Relaxed crystal structures

Co7Ga3 (C2/m), relaxed in r2SCAN:
{"group": "C2/m", "cell": {"a": 12.112, "b": 4.021, "c": 4.935, "beta": 105.97}, "sites": [["Co", "2a", 0, 0, 0], ["Co", "4i", 0.2001, 0, 0.8031], ["Co", "4i", 0.4024, 0, 0.6057], ["Co", "4i", 0.4003, 0, 0.1009], ["Ga", "2c", 0, 0, 0.5], ["Ga", "4i", 0.2014, 0, 0.2941]]}
